Relaxed point defects in Lu2Ni3Si (P63/mmc)

Each is one defect in a periodic cell, named by the atoms that it adds and removes. Nearby atoms may have rearranged, and its site needn't be the most stable one. Unless it was free, the lattice is the bulk crystal's, which may come from another functional.

One Lu vacancy (Lu15Ni24Si8), relaxed in r2SCAN:
47
Lattice="-5.089 0 7.8345 -5.089 0 -7.8345 5.089 -8.8145 0" pbc="T T T"
Ni -1.292 -8.184 -5.841
Ni -2.639 -5.851 -5.841
Ni -3.845 -3.666 -5.84
Ni -5.089 -1.503 -5.838
Lu 0 -5.889 -5.01
Lu -2.539 -1.473 -4.374
Si -2.539 -4.417 -3.897
Si -5.089 -0.003 -3.901
Lu -2.443 -7.327 -3.396
Lu -5.089 -2.902 -3.343
Ni 0 -7.341 -1.958
Ni -1.265 -5.153 -1.961
Ni 1.265 -5.153 -1.961
Ni -3.805 -5.147 -1.996
Ni -1.261 -0.729 -1.956
Ni -2.543 -2.958 -1.942
Ni -6.355 -0.724 -1.94
Ni -3.823 -0.724 -1.94
Lu 0 -2.931 -0.446
Lu -2.873 -7.171 -0.339
Lu 2.873 -7.171 -0.339
Lu -5.089 -3.333 -0.313
Si 0 -8.808 -0.039
Si -2.475 -4.384 0.04
Si 2.475 -4.384 0.04
Si 0 -0.076 0.05
Lu 0 -5.951 0.42
Lu -7.569 -1.44 0.414
Lu -2.609 -1.44 0.414
Ni -3.797 -8.184 1.993
Ni -1.263 -8.089 1.958
Ni 1.263 -8.089 1.958
Ni -2.45 -5.851 1.993
Ni -1.244 -3.666 1.995
Ni -6.444 -3.619 1.996
Ni -3.734 -3.619 1.996
Ni -5.089 -1.461 1.957
Lu 0 -5.885 3.469
Lu -2.55 -1.473 3.461
Si -2.55 -4.417 3.937
Si -5.089 -0.01 3.919
Lu -2.646 -7.327 4.439
Lu -5.089 -3.028 4.386
Ni 0 -7.364 5.821
Ni -1.284 -5.147 5.839
Ni -2.546 -2.958 5.893
Ni -3.828 -0.729 5.879

One Ni vacancy (Lu16Ni23Si8), relaxed in r2SCAN:
47
Lattice="-5.089 0 7.8345 -5.089 0 -7.8345 5.089 -8.8145 0" pbc="T T T"
Ni -1.263 -8.096 -5.876
Ni -2.545 -5.886 -5.876
Ni -3.821 -3.7 -5.876
Ni -5.11 -1.5 -5.876
Lu -0.025 -5.873 -4.369
Lu -2.545 -1.475 -4.381
Si -2.545 -4.412 -3.915
Si -5.093 -0.003 -3.924
Lu -5.089 -2.939 -3.454
Lu -2.545 -7.362 -3.432
Ni 0 -7.351 -1.959
Ni -3.809 -5.148 -1.963
Ni -1.28 -5.148 -1.963
Ni 1.28 -5.148 -1.954
Ni -2.545 -2.939 -1.976
Ni -3.822 -0.719 -1.97
Ni -1.267 -0.719 -1.97
Ni -6.356 -0.719 -1.948
Lu 2.545 -7.362 -0.485
Lu -5.089 -2.939 -0.463
Lu 0 -2.939 -0.463
Lu -2.545 -7.346 -0.408
Si -2.545 -4.359 -0.036
Si 2.545 -4.412 -0.002
Si -5.085 -0.003 0.007
Si -0.004 -0.003 0.007
Lu -5.114 -5.873 0.452
Lu 0.025 -5.873 0.452
Lu -7.634 -1.475 0.464
Lu -2.545 -1.473 0.455
Ni -3.833 -8.145 1.959
Ni -1.256 -8.145 1.959
Ni 1.263 -8.096 1.959
Ni -6.357 -3.7 1.959
Ni -3.78 -3.725 1.959
Ni -1.309 -3.725 1.959
Ni -5.068 -1.5 1.959
Lu 0.025 -5.873 3.466
Lu -2.545 -1.473 3.462
Si -5.085 -0.003 3.91
Si -2.545 -4.359 3.953
Lu -2.545 -7.346 4.325
Lu -5.089 -2.939 4.38
Ni 0 -7.351 5.876
Ni -1.28 -5.148 5.88
Ni -2.545 -2.939 5.894
Ni -3.822 -0.719 5.887

One Si vacancy (Lu16Ni24Si7), relaxed in r2SCAN:
47
Lattice="-5.089 0 7.8345 -5.089 0 -7.8345 5.089 -8.8145 0" pbc="T T T"
Ni -2.534 -5.868 -5.885
Ni -3.809 -3.669 -5.88
Ni -1.251 -8.091 -5.838
Ni -5.089 -1.452 -5.828
Lu 0 -5.872 -4.372
Lu -2.543 -1.473 -4.362
Si -2.547 -4.407 -3.917
Si -5.089 -0.003 -3.867
Lu -2.543 -7.342 -3.473
Lu -5.089 -2.942 -3.457
Ni -3.809 -5.146 -1.955
Ni -1.251 -0.723 -1.996
Ni 0 -7.349 -1.942
Ni -1.278 -5.137 -1.95
Ni 1.278 -5.137 -1.95
Ni -2.534 -2.946 -1.95
Ni -6.364 -0.727 -1.942
Ni -3.814 -0.727 -1.942
Lu -2.561 -7.357 -0.474
Lu 2.561 -7.357 -0.474
Lu -5.089 -2.937 -0.46
Lu 0 -2.915 -0.469
Si -2.545 -4.407 0
Si 2.545 -4.407 0
Si -5.089 0 0
Lu -5.089 -5.899 0.469
Lu 0 -5.877 0.46
Lu -7.65 -1.457 0.474
Lu -2.528 -1.457 0.474
Ni -1.275 -8.087 1.942
Ni 1.275 -8.087 1.942
Ni -2.555 -5.868 1.95
Ni -6.367 -3.678 1.95
Ni -3.811 -3.678 1.95
Ni -5.089 -1.466 1.942
Ni -3.838 -8.091 1.996
Ni -1.28 -3.669 1.955
Lu 0 -5.872 3.457
Lu -2.546 -1.473 3.473
Si 0 -8.811 3.867
Si -2.542 -4.407 3.917
Lu -2.546 -7.342 4.362
Lu -5.089 -2.942 4.372
Ni 0 -7.362 5.828
Ni -3.838 -0.723 5.838
Ni -1.28 -5.146 5.88
Ni -2.555 -2.946 5.885
